Relaxed structures: P63/mmc Ru(10-10) on R-3m CuCrO2(11-20)

5 cells of Ru(10-10) on 2 of CuCrO2(11-20), with [1-213] along [1-100]; the film is strained by +2.1% and −1.4% in the plane and +0.1% along its normal. The learned potential PET-MAD placed the film on the substrate, for up to three pairs of terminations. DFT then relaxed up to 6 Å on each side of the interface, with the rest of the substrate held and the rest of the film rigid, and the same atoms of each slab alone.

The strained slab of P63/mmc Ru(10-10) alone (Ru50), relaxed in r2SCAN+rVV10:
50
Lattice="5.0591 0 0 -1.775 11.4628 0 0 0 23.04" pbc="T T F"
Ru 4.037 1.726 6.614
Ru 2.671 4.019 6.614
Ru 1.304 6.312 6.614
Ru -0.063 8.604 6.614
Ru -1.43 10.897 6.614
Ru 1.508 1.727 7.25
Ru 0.141 4.019 7.249
Ru 3.834 6.312 7.25
Ru 2.467 8.605 7.25
Ru 1.1 10.897 7.25
Ru 4.722 0.581 8.808
Ru 3.355 2.873 8.808
Ru 1.988 5.166 8.808
Ru 0.621 7.458 8.808
Ru -0.746 9.751 8.808
Ru 2.191 0.58 9.554
Ru 0.824 2.873 9.554
Ru -0.543 5.165 9.554
Ru 3.15 7.458 9.555
Ru 1.783 9.75 9.554
Ru 4.038 1.726 11.146
Ru 2.671 4.019 11.146
Ru 1.305 6.311 11.146
Ru -0.062 8.604 11.146
Ru -1.429 10.897 11.146
Ru 1.508 1.728 11.895
Ru 0.141 4.02 11.895
Ru 3.833 6.313 11.895
Ru 2.467 8.605 11.895
Ru 1.1 10.898 11.895
Ru 4.722 0.578 13.48
Ru 3.355 2.871 13.48
Ru 1.988 5.163 13.48
Ru 0.622 7.456 13.48
Ru -0.745 9.748 13.48
Ru 2.195 0.579 14.252
Ru 0.828 2.872 14.252
Ru -0.539 5.164 14.252
Ru 3.154 7.457 14.252
Ru 1.787 9.749 14.252
Ru 4.04 1.725 15.771
Ru 2.673 4.017 15.771
Ru 1.306 6.31 15.771
Ru -0.061 8.602 15.771
Ru -1.427 10.895 15.771
Ru 1.507 1.723 16.426
Ru 0.141 4.016 16.426
Ru 3.833 6.308 16.426
Ru 2.466 8.601 16.426
Ru 1.099 10.893 16.426
